Relaxed structures from a DFT study of SiH3(NMe2) adsorbed on fluorinated rutile TiO2(110), with 5.2 terminal F and 5.2 bridging F per nm²

They can include metastable forms and reference structures, such as a clean host or a free molecule. Learned potentials proposed many of the starting structures, and made any amorphous part.

A slab (C2F12H21NO72SiTi36, net moment 0.9 μB), relaxed in r2SCAN+rVV10 with the first 54 atoms held:
145
Lattice="10.9719 0 0 3.3121 10.4601 0 0 0 32" pbc="T T F"
H 0.694 0.504 5
H 3.074 2.247 5
H 5.455 3.991 5
H 7.835 5.734 5
H 10.216 7.477 5
H 12.597 9.221 5
H 6.2 1.511 5.433
O 2.484 1.582 5.391
O 4.865 3.325 5.391
H 8.581 3.255 5.433
H 10.962 4.998 5.433
O 7.245 5.068 5.391
H 2.371 6.741 5.433
O 9.626 6.812 5.391
H 4.751 8.485 5.433
O 12.007 8.555 5.391
H 7.132 10.228 5.433
O 3.415 10.299 5.391
O 6.676 0.872 6.001
O 9.057 2.615 6.001
O 11.438 4.358 6.001
O 2.846 6.102 6.001
O 5.227 7.845 6.001
O 7.608 9.588 6.001
Ti 0 0 7.27
Ti 5.486 0 7.27
O 9.032 0.152 7.27
O 4.321 1.591 7.27
Ti 2.381 1.743 7.27
Ti 7.867 1.743 7.27
O 11.413 1.895 7.27
O 6.701 3.335 7.27
Ti 4.761 3.487 7.27
Ti 10.247 3.487 7.27
O 2.821 3.639 7.27
O 9.082 5.078 7.27
Ti 1.656 5.23 7.27
Ti 7.142 5.23 7.27
O 5.202 5.382 7.27
O 11.463 6.821 7.27
Ti 4.037 6.973 7.27
Ti 9.523 6.973 7.27
O 7.583 7.125 7.27
O 2.871 8.565 7.27
Ti 6.417 8.717 7.27
Ti 11.903 8.717 7.27
O 9.963 8.869 7.27
O 5.252 10.308 7.27
O 6.676 0.872 8.538
O 9.057 2.615 8.538
O 11.438 4.358 8.538
O 2.846 6.102 8.538
O 5.227 7.845 8.538
O 7.608 9.588 8.538
O 2.404 1.734 9.291
O 4.784 3.477 9.291
O 7.165 5.22 9.291
O 9.547 6.964 9.291
O 11.927 8.707 9.292
O 3.335 10.451 9.292
O 8.619 0.722 10.534
Ti 6.681 0.855 10.481
O 4.759 0.999 10.55
O 11 2.465 10.531
Ti 9.063 2.596 10.48
O 7.14 2.742 10.549
O 2.41 4.21 10.534
Ti 11.442 4.341 10.476
O 9.521 4.485 10.548
O 4.791 5.954 10.533
Ti 2.853 6.085 10.477
O 7.171 7.696 10.534
Ti 5.234 7.829 10.481
O 3.312 7.974 10.548
O 9.551 9.439 10.534
Ti 7.614 9.571 10.482
O 5.692 9.717 10.55
Ti 1.157 0.826 10.574
Ti 3.54 2.571 10.57
Ti 5.925 4.316 10.57
Ti 8.303 6.057 10.578
O 11.902 6.229 10.55
Ti 10.683 7.8 10.571
Ti 13.063 9.543 10.578
O 2.392 1.744 11.836
O 4.777 3.482 11.832
O 7.155 5.228 11.832
O 9.535 6.97 11.834
O 11.918 8.714 11.835
O 3.327 10.457 11.836
O 6.692 0.853 12.525
O 9.076 2.595 12.522
O 11.453 4.337 12.516
O 2.872 6.092 12.518
O 5.249 7.835 12.527
O 7.626 9.572 12.528
Ti 5.456 0.049 13.71
Ti 7.833 1.79 13.704
Ti 10.214 3.532 13.7
Ti 12.601 5.276 13.677
Ti 4.013 7.027 13.704
Ti 6.395 8.764 13.712
O 9.03 0.164 13.823
O 4.352 1.552 13.783
O 11.408 1.909 13.818
O 6.739 3.298 13.771
O 2.821 3.659 13.803
O 9.118 5.038 13.774
O 5.201 5.399 13.815
O 11.501 6.782 13.767
O 7.583 7.141 13.821
O 2.911 8.529 13.779
O 9.963 8.881 13.822
O 5.294 10.278 13.794
Ti 10.952 0.036 13.902
Ti 2.358 1.78 13.888
Ti 4.74 3.526 13.879
Ti 7.122 5.266 13.9
Ti 9.506 7.01 13.894
Ti 11.884 8.753 13.897
F 6.687 0.869 15.027
F 9.059 2.615 15.022
F 11.454 4.358 15.015
F 2.852 6.094 15.024
F 5.238 7.838 15.03
F 7.623 9.582 15.032
F 4.816 3.434 15.649
F 2.414 1.753 15.668
F 7.193 5.174 15.663
F 9.59 6.898 15.66
F 11.963 8.634 15.661
F 3.361 10.405 15.667
H 10.783 2.393 16.866
H 12.11 6.057 17.028
H 3.268 4.89 17.121
H 10.655 5.256 17.644
C 11.715 5.428 17.831
H 3.37 3.313 17.917
N 1.467 4.179 17.909
C 2.903 4.294 17.962
Si 11.575 2.666 18.082
H 1.597 1.617 18.368
H 11.819 5.993 18.768
H 3.216 4.804 18.884
H 10.63 2.832 19.219

A slab (C2F12H21NO72SiTi36, net moment 2 μB), relaxed in r2SCAN+rVV10 with the first 54 atoms held:
145
Lattice="10.9719 0 0 3.3121 10.4601 0 0 0 32" pbc="T T F"
H 0.694 0.504 5
H 3.074 2.247 5
H 5.455 3.991 5
H 7.835 5.734 5
H 10.216 7.477 5
H 12.597 9.221 5
H 6.2 1.511 5.433
O 2.484 1.582 5.391
O 4.865 3.325 5.391
H 8.581 3.255 5.433
H 10.962 4.998 5.433
O 7.245 5.068 5.391
H 2.371 6.741 5.433
O 9.626 6.812 5.391
H 4.751 8.485 5.433
O 12.007 8.555 5.391
H 7.132 10.228 5.433
O 3.415 10.299 5.391
O 6.676 0.872 6.001
O 9.057 2.615 6.001
O 11.438 4.358 6.001
O 2.846 6.102 6.001
O 5.227 7.845 6.001
O 7.608 9.588 6.001
Ti 0 0 7.27
Ti 5.486 0 7.27
O 9.032 0.152 7.27
O 4.321 1.591 7.27
Ti 2.381 1.743 7.27
Ti 7.867 1.743 7.27
O 11.413 1.895 7.27
O 6.701 3.335 7.27
Ti 4.761 3.487 7.27
Ti 10.247 3.487 7.27
O 2.821 3.639 7.27
O 9.082 5.078 7.27
Ti 1.656 5.23 7.27
Ti 7.142 5.23 7.27
O 5.202 5.382 7.27
O 11.463 6.821 7.27
Ti 4.037 6.973 7.27
Ti 9.523 6.973 7.27
O 7.583 7.125 7.27
O 2.871 8.565 7.27
Ti 6.417 8.717 7.27
Ti 11.903 8.717 7.27
O 9.963 8.869 7.27
O 5.252 10.308 7.27
O 6.676 0.872 8.538
O 9.057 2.615 8.538
O 11.438 4.358 8.538
O 2.846 6.102 8.538
O 5.227 7.845 8.538
O 7.608 9.588 8.538
O 2.392 1.731 9.302
O 4.78 3.479 9.295
O 7.169 5.231 9.306
O 9.54 6.967 9.325
O 11.921 8.711 9.324
O 3.326 10.45 9.316
Ti 3.58 2.603 10.422
Ti 6.687 0.867 10.464
O 4.751 1.014 10.547
O 11.007 2.464 10.544
Ti 9.072 2.607 10.466
O 7.135 2.753 10.548
O 2.416 4.202 10.544
Ti 11.449 4.35 10.471
Ti 6.057 4.414 10.518
O 4.794 5.948 10.54
Ti 2.86 6.095 10.47
Ti 5.239 7.836 10.469
Ti 10.733 7.843 10.537
O 9.55 9.443 10.549
Ti 7.616 9.582 10.467
O 5.687 9.727 10.55
O 8.622 0.724 10.555
Ti 1.122 0.801 10.551
O 9.518 4.494 10.557
O 11.9 6.235 10.558
O 7.172 7.696 10.555
O 3.308 7.981 10.559
Ti 8.396 6.128 10.664
Ti 13.073 9.554 10.662
O 4.771 3.477 11.819
O 0.024 0.002 11.864
O 2.407 1.737 11.857
O 7.147 5.212 11.854
O 9.536 6.971 11.867
O 11.916 8.713 11.865
O 6.688 0.865 12.528
O 9.079 2.614 12.536
O 11.437 4.349 12.533
O 2.861 6.107 12.528
O 5.236 7.843 12.536
O 7.611 9.587 12.531
Ti 4.777 3.499 13.605
Ti 2.394 1.742 13.67
Ti 7.903 1.716 13.697
Ti 10.252 3.504 13.738
Ti 1.67 5.223 13.709
Ti 4.029 6.991 13.724
Ti 6.437 8.688 13.725
Ti 8.811 10.443 13.703
O 9.038 0.185 13.834
O 4.358 1.578 13.847
O 2.816 3.661 13.782
O 9.104 5.042 13.846
O 11.491 6.796 13.839
O 7.559 7.128 13.84
O 2.912 8.544 13.849
O 9.957 8.894 13.83
O 11.441 1.925 13.887
O 6.693 3.291 13.856
O 5.184 5.378 13.853
O 5.301 10.306 13.887
Ti 0.035 0.01 14.003
Ti 7.14 5.211 13.964
Ti 9.541 6.97 13.957
Ti 11.913 8.708 13.952
F 7.638 9.556 15.046
F 6.69 0.881 15.066
F 9.046 2.612 15.062
F 11.461 4.363 15.057
F 2.857 6.084 15.052
F 5.239 7.834 15.059
F 9.517 6.977 15.723
F 11.902 8.74 15.72
F 0.01 0.005 15.767
F 4.532 3.429 15.793
F 7.129 5.144 15.75
F 2.646 1.954 15.869
H 4.508 0.806 16.642
Si 4.069 2.192 16.8
H 6.513 2.658 16.844
N 5.872 2.576 17.635
H 5.583 4.662 17.7
H 6.442 0.564 17.866
H 3.382 2.657 18.016
C 5.907 3.865 18.363
C 6.333 1.456 18.478
H 6.919 4.08 18.706
H 7.289 1.698 18.944
H 5.236 3.795 19.219
H 5.591 1.274 19.256
